Relaxed structures: P-62m TaN(10-10) on I4/m Ga2Te5(100)

7 cells of TaN(10-10) on 2 of Ga2Te5(100), with [1-21-6] along [010]; the film is strained by +3.9% and +0.3% in the plane and −1.3% along its normal. The learned potential PET-MAD placed the film on the substrate, for up to three pairs of terminations. DFT then relaxed up to 6 Å on each side of the interface, with the rest of the substrate held and the rest of the film rigid, and the same atoms of each slab alone.

The strained slab of P-62m TaN(10-10) alone (63 N and 63 Ta atoms), relaxed in r2SCAN+rVV10:
126
Lattice="0 8.0161 0 -13.7225 0 0 0 0 25.6" pbc="T T F"
N -0.553 7.429 6.549
N -8.392 0.559 6.552
N -2.516 1.701 6.564
N -10.359 2.852 6.566
N -4.472 3.996 6.554
N -12.312 5.135 6.568
N -6.434 6.284 6.564
Ta -6.556 0.148 7.055
Ta -0.676 1.288 7.054
Ta -8.52 2.434 7.055
Ta -2.635 3.581 7.056
Ta -10.468 4.734 7.063
Ta -4.595 5.872 7.057
Ta -12.442 7.015 7.055
Ta -3.457 0.86 8.238
Ta -11.296 2.005 8.237
Ta -5.412 3.152 8.237
Ta -13.26 4.296 8.239
Ta -7.378 5.445 8.237
Ta -1.492 6.587 8.237
Ta -9.333 7.731 8.237
N -12.813 0.676 8.415
N -6.93 1.826 8.417
N -1.052 2.969 8.423
N -8.892 4.114 8.424
N -3.009 5.26 8.419
N -10.85 6.406 8.425
N -4.972 7.55 8.424
Ta -6.399 0.291 9.876
Ta -0.52 1.437 9.875
Ta -8.36 2.583 9.876
Ta -2.478 3.726 9.877
Ta -10.32 4.873 9.879
Ta -4.439 6.018 9.877
Ta -12.28 7.162 9.876
N -8.608 0.355 10.045
N -2.728 1.5 10.046
N -10.569 2.645 10.046
N -4.688 3.79 10.044
N -12.529 4.936 10.046
N -6.649 6.081 10.046
N -0.768 7.225 10.045
N -12.498 0.958 11.069
N -6.616 2.104 11.07
N -0.735 3.249 11.071
N -8.576 4.394 11.072
N -2.696 5.539 11.07
N -10.537 6.686 11.072
N -4.656 7.83 11.072
Ta -10.332 0.849 11.298
Ta -4.45 1.994 11.298
Ta -12.291 3.139 11.298
Ta -6.411 4.284 11.298
Ta -0.529 5.429 11.298
Ta -8.37 6.575 11.299
Ta -2.49 7.719 11.299
N -8.931 0.063 12.796
Ta -13.29 0.271 12.795
N -3.05 1.208 12.796
Ta -7.409 1.416 12.795
N -10.892 2.354 12.796
Ta -1.528 2.562 12.795
N -5.011 3.499 12.796
Ta -9.369 3.707 12.795
N -12.852 4.644 12.796
Ta -3.488 4.852 12.795
N -6.971 5.789 12.796
Ta -11.33 5.997 12.795
N -1.09 6.934 12.796
Ta -5.449 7.142 12.795
Ta -10.342 0.84 14.286
Ta -4.461 1.985 14.286
Ta -12.303 3.13 14.286
Ta -6.422 4.276 14.286
Ta -0.54 5.421 14.286
Ta -8.382 6.566 14.286
Ta -2.501 7.711 14.286
N -12.512 0.947 14.523
N -6.631 2.092 14.523
N -0.75 3.238 14.523
N -8.591 4.383 14.523
N -2.71 5.528 14.523
N -10.552 6.673 14.523
N -4.67 7.818 14.523
N -8.604 0.363 15.539
N -2.723 1.508 15.539
N -10.564 2.653 15.539
N -4.683 3.798 15.539
N -12.525 4.944 15.539
N -6.644 6.089 15.539
N -0.762 7.234 15.539
Ta -6.421 0.274 15.739
Ta -0.54 1.419 15.739
Ta -8.381 2.564 15.739
Ta -2.5 3.709 15.739
Ta -10.341 4.854 15.739
Ta -4.46 5.999 15.739
Ta -12.302 7.144 15.739
N -12.856 0.643 17.239
N -6.975 1.788 17.239
N -1.094 2.933 17.239
N -8.935 4.078 17.239
N -3.054 5.223 17.239
N -10.896 6.368 17.239
N -5.014 7.514 17.239
Ta -3.496 0.829 17.307
Ta -11.337 1.974 17.307
Ta -5.456 3.119 17.307
Ta -13.297 4.264 17.307
Ta -7.416 5.41 17.307
Ta -1.535 6.555 17.307
Ta -9.377 7.7 17.307
Ta -6.604 0.104 18.554
Ta -0.723 1.249 18.554
Ta -8.565 2.394 18.554
Ta -2.684 3.54 18.554
Ta -10.525 4.685 18.554
Ta -4.644 5.83 18.554
Ta -12.486 6.975 18.554
N -8.541 0.43 18.967
N -2.66 1.575 18.967
N -10.501 2.721 18.967
N -4.62 3.866 18.967
N -12.461 5.011 18.967
N -6.58 6.156 18.967
N -0.699 7.301 18.967
